Relaxed structures: Fm-3m NaBr(100) on Cmme Pb2OClF(010)

2 cells of NaBr(100) on 1 of Pb2OClF(010), with [010] along [100]; the film is strained by −2.6% and −2.8% in the plane and +1.2% along its normal. The learned potential PET-MAD placed the film on the substrate, for up to three pairs of terminations. DFT then relaxed up to 6 Å on each side of the interface, with the rest of the substrate held and the rest of the film rigid, and the same atoms of each slab alone.

The interface (14 Br, 6 Cl, 6 F, 14 Na, 6 O and 12 Pb atoms), relaxed in r2SCAN+rVV10:
58
Lattice="5.7265 0 0 0 5.7346 0 0 0 51.84" pbc="T T F"
Cl 0.005 4.505 6.663
Pb 0 1.211 8.088
Pb 2.863 4.424 8.137
O 1.449 0.045 9.422
O 4.272 0.05 9.42
F 1.478 2.909 9.444
F 4.249 2.906 9.447
Pb 5.723 4.495 10.706
Pb 2.86 1.296 10.754
Cl 0 1.28 12.58
Cl 2.863 4.455 12.58
Pb 2.863 1.272 14.394
Pb 0 4.463 14.394
O 1.432 0 15.697
O 4.295 0 15.697
F 1.432 2.867 15.697
F 4.295 2.867 15.697
Pb 0 1.272 17
Pb 2.863 4.463 17
Cl 2.863 1.28 18.814
Cl 0 4.455 18.814
Pb 2.867 4.436 20.614
Pb 0.003 1.236 20.676
F 1.485 2.838 21.942
F 4.248 2.838 21.943
O 1.458 5.676 21.949
O 4.275 5.676 21.949
Pb 2.867 1.307 23.238
Pb 0.004 4.502 23.27
Cl 0.006 1.329 24.541
Na 0.023 1.232 27.238
Br 2.885 1.2 27.168
Br 0.026 4.101 27.183
Na 2.889 4.067 27.379
Br 0.028 1.223 30.217
Na 2.892 1.213 30.178
Na 0.029 4.091 30.182
Br 2.893 4.081 30.252
Na 0.031 1.219 33.195
Br 2.894 1.219 33.195
Br 0.031 4.086 33.195
Na 2.894 4.086 33.195
Br 0.031 1.219 36.175
Na 2.894 1.219 36.175
Na 0.031 4.086 36.175
Br 2.894 4.086 36.175
Na 0.031 1.219 39.155
Br 2.894 1.219 39.155
Br 0.031 4.086 39.155
Na 2.894 4.086 39.155
Br 0.037 1.219 42.115
Br 2.901 4.087 42.115
Na 2.904 1.223 42.155
Na 0.041 4.09 42.155
Na 0.037 1.219 45.039
Na 2.9 4.087 45.039
Br 2.901 1.218 45.187
Br 0.037 4.085 45.187

The strained slab of Fm-3m NaBr(100) alone (14 Br and 14 Na atoms), relaxed in r2SCAN+rVV10:
28
Lattice="5.7265 0 0 0 5.7346 0 0 0 32" pbc="T T F"
Br 2.909 1.21 6.997
Br 0.042 4.089 6.995
Na 2.908 4.074 7.145
Na 0.049 1.225 7.152
Na 2.904 1.209 10.011
Na 0.037 4.093 10.003
Br 0.042 1.219 10.06
Br 2.902 4.074 10.053
Na 0.034 1.22 13.013
Br 2.897 1.22 13.013
Br 0.034 4.087 13.013
Na 2.897 4.087 13.013
Br 0.034 1.22 15.993
Na 2.897 1.22 15.993
Na 0.034 4.087 15.993
Br 2.897 4.087 15.993
Na 0.034 1.22 18.973
Br 2.897 1.22 18.973
Br 0.034 4.087 18.973
Na 2.897 4.087 18.973
Br 0.04 1.22 21.933
Br 2.903 4.088 21.933
Na 2.907 1.224 21.973
Na 0.044 4.091 21.973
Na 0.04 1.22 24.857
Na 2.903 4.088 24.857
Br 2.903 1.219 25.005
Br 0.04 4.086 25.005
